Relaxed structures: P4/nmm WO3(001) on I41/amd TiO2(112)

1 cell of WO3(001) on 1 of TiO2(112), with [010] along [1-10]; the film is strained by +3.0% and +1.0% in the plane and −3.3% along its normal. The learned potential PET-MAD placed the film on the substrate, for up to three pairs of terminations. DFT then relaxed up to 6 Å on each side of the interface, with the rest of the substrate held and the rest of the film rigid, and the same atoms of each slab alone.

The strained slab of P4/nmm WO3(001) alone (36 O and 12 W atoms), relaxed in r2SCAN+rVV10:
48
Lattice="5.3533 0 0 0 5.4594 0 0 0 38.4" pbc="T T F"
O 5.19 1.924 7.663
W 5.172 1.76 9.342
O 1.199 0.508 9.531
O 3.794 0.51 9.508
O 1.173 3.311 9.596
O 3.819 3.313 9.571
W 2.497 4.519 9.912
O 5.136 1.887 11.575
O 2.512 4.607 11.646
W 4.952 1.891 13.344
O 3.784 3.242 13.549
O 3.813 0.501 13.553
O 1.153 0.551 13.556
O 1.102 3.269 13.567
W 2.284 4.629 13.709
O 5.165 1.89 15.411
O 2.473 4.622 15.495
W 4.964 1.895 17.197
O 3.813 0.501 17.344
O 1.153 0.551 17.346
O 3.784 3.242 17.34
O 1.102 3.269 17.358
W 2.284 4.629 17.499
O 5.165 1.89 19.202
O 2.473 4.622 19.285
W 4.964 1.895 20.987
O 3.813 0.501 21.135
O 1.153 0.551 21.137
O 3.784 3.242 21.131
O 1.102 3.269 21.149
W 2.284 4.629 21.29
O 5.165 1.89 22.992
O 2.473 4.622 23.076
W 4.964 1.895 24.778
O 3.813 0.501 24.925
O 1.153 0.551 24.928
O 3.784 3.242 24.921
O 1.102 3.269 24.939
W 2.284 4.629 25.081
O 5.225 1.877 26.808
O 2.477 4.621 26.867
W 5.091 1.881 28.539
O 3.896 0.549 28.847
O 3.891 3.212 28.837
O 1.15 3.212 28.949
O 1.154 0.559 28.954
W 2.379 4.612 29.09
O 2.593 4.611 30.766
